Relaxed structures: Pnma Sr3SiO(010) on R-3m BaSiF6(10-10)

1 cell of Sr3SiO(010) on 1 of BaSiF6(10-10), with [100] along [0001]; the film is strained by +0.1% and −2.4% in the plane and +0.8% along its normal. The learned potential PET-MAD placed the film on the substrate, for up to three pairs of terminations. DFT then relaxed up to 6 Å on each side of the interface, with the rest of the substrate held and the rest of the film rigid, and the same atoms of each slab alone.

The interface (9 Ba, 54 F, 10 O, 19 Si and 30 Sr atoms), relaxed in r2SCAN+rVV10:
122
Lattice="6.9385 0 0 0 7.1311 0 0 0 57.6" pbc="T T F"
F 4.619 7.128 6.579
F 6.694 1.175 7.237
F 6.703 5.965 7.238
Si 5.69 0.002 7.872
Ba 2.178 0.002 8.053
F 4.68 1.203 8.6
F 4.688 5.926 8.602
F 0.153 3.567 8.702
F 2.195 2.389 9.238
F 2.198 4.743 9.237
F 6.655 0.005 9.317
Si 1.205 3.567 9.982
Ba 4.721 3.567 10.018
F 2.455 0 10.739
F 0.265 2.373 10.741
F 0.264 4.763 10.739
F 2.275 3.567 11.301
F 4.457 1.182 11.417
F 4.459 5.947 11.418
Si 3.466 0 12.112
Ba 6.924 0.003 12.079
F 2.47 1.187 12.794
F 4.782 3.566 12.796
F 2.47 5.944 12.794
F 4.469 0 13.48
F 6.782 2.378 13.482
F 6.782 4.753 13.482
Ba 2.313 3.566 14.167
Si 5.782 3.566 14.167
F 0.157 0 14.854
F 4.782 2.378 14.853
F 4.782 4.753 14.853
F 2.156 1.187 15.54
F 6.782 3.566 15.538
F 2.156 5.944 15.54
Si 1.156 0 16.226
Ba 4.626 0 16.226
F 0.157 1.187 16.911
F 2.47 3.566 16.913
F 0.157 5.944 16.911
F 2.156 0 17.597
F 4.469 2.378 17.599
F 4.469 4.753 17.599
Ba 0 3.566 18.284
Si 3.469 3.566 18.284
F 4.783 0 18.972
F 2.47 2.378 18.97
F 2.47 4.753 18.97
F 6.782 1.187 19.657
F 4.469 3.566 19.656
F 6.782 5.944 19.657
Si 5.784 0.005 20.348
Ba 2.291 0.007 20.38
F 4.773 1.19 21.029
F 4.772 5.949 21.023
F 0.191 3.501 21.073
F 6.761 0.006 21.71
F 2.189 4.74 21.693
F 2.208 2.381 21.754
Ba 4.684 3.603 22.317
Si 1.212 3.56 22.432
F 2.478 0.103 23.124
F 0.22 4.764 23.067
F 0.246 2.421 23.222
F 2.274 3.626 23.767
F 4.458 6.078 23.846
F 4.41 1.38 23.942
Si 3.4 0.089 24.505
Ba 6.856 6.771 24.913
F 2.37 1.257 25.212
F 2.455 5.997 25.163
F 4.319 0.168 25.929
O 6.574 4.619 26.087
Sr 1.592 3.429 26.244
Sr 5.048 2.905 26.461
Sr 3.135 0.356 28.332
Si 6.856 1.221 28.289
Sr 6.562 5.206 28.467
Si 3.323 4.432 28.636
Sr 5.076 2.537 30.615
Sr 1.57 2.836 30.617
O 3.189 0.877 30.903
O 6.648 4.539 30.98
Sr 4.729 6.079 31.327
Sr 1.323 6.405 31.313
Si 6.55 0.909 33.483
Sr 3.213 1.321 33.482
Sr 6.678 4.094 33.482
Si 3.076 4.506 33.483
Sr 4.73 6.082 35.726
Sr 1.264 6.462 35.721
O 3.176 0.924 36.018
O 6.645 4.491 36.014
Sr 5.094 2.514 36.308
Sr 1.62 2.897 36.306
Sr 3.141 0.529 38.55
Si 3.274 4.475 38.549
Sr 6.613 4.886 38.548
Si 6.743 0.938 38.55
Sr 5.093 2.516 40.79
Sr 1.62 2.897 40.791
O 3.176 0.925 41.081
O 6.646 4.49 41.084
Sr 4.731 6.082 41.372
Sr 1.262 6.462 41.376
Si 6.55 0.909 43.617
Sr 3.213 1.321 43.616
Sr 6.678 4.094 43.616
Si 3.076 4.506 43.617
Sr 4.737 6.065 45.83
Sr 1.24 6.466 45.837
O 6.655 4.535 46.094
O 3.191 0.884 46.176
Sr 5.1 2.565 46.504
Sr 1.603 2.922 46.493
Si 6.863 1.137 48.644
Si 3.351 4.394 48.595
Sr 3.119 0.335 48.664
Sr 6.597 5.245 48.966
Sr 5.108 2.688 50.731
Sr 1.586 3.008 50.809
O 6.697 4.145 51.016

The strained slab of Pnma Sr3SiO(010) alone (10 O, 10 Si and 30 Sr atoms), relaxed in r2SCAN+rVV10:
50
Lattice="6.9385 0 0 0 7.1311 0 0 0 38.4" pbc="T T F"
O 6.637 4.216 6.741
Sr 5.044 2.761 7.038
Sr 1.522 3.07 6.983
Sr 6.546 5.289 8.828
Sr 3.078 0.4 9.135
Si 6.782 1.216 9.117
Si 3.273 4.448 9.166
Sr 5.017 2.66 11.267
Sr 1.519 2.971 11.281
O 3.127 0.948 11.567
O 6.591 4.601 11.647
Sr 4.704 6.158 11.946
Sr 1.204 6.509 11.938
Si 6.492 0.976 14.131
Sr 3.155 1.387 14.13
Sr 6.619 4.161 14.131
Si 3.018 4.573 14.131
Sr 4.672 6.149 16.375
Sr 1.205 6.528 16.37
O 3.118 0.991 16.667
O 6.587 4.558 16.662
Sr 5.036 2.581 16.956
Sr 1.562 2.964 16.954
Sr 3.082 0.596 19.198
Si 6.685 1.005 19.199
Si 3.216 4.542 19.197
Sr 6.555 4.952 19.197
Sr 5.035 2.583 21.439
Sr 1.562 2.964 21.44
O 3.117 0.992 21.73
O 6.588 4.556 21.732
Sr 4.673 6.149 22.02
Sr 1.204 6.529 22.024
Si 6.492 0.976 24.265
Sr 3.155 1.387 24.264
Sr 6.619 4.161 24.265
Si 3.018 4.573 24.265
Sr 4.679 6.132 26.479
Sr 1.182 6.533 26.486
O 6.596 4.602 26.742
O 3.132 0.95 26.825
Sr 1.545 2.989 27.141
Sr 5.042 2.631 27.152
Si 3.293 4.461 29.244
Sr 3.061 0.402 29.312
Si 6.804 1.204 29.292
Sr 6.539 5.312 29.614
Sr 5.049 2.755 31.379
Sr 1.527 3.075 31.458
O 6.638 4.211 31.665
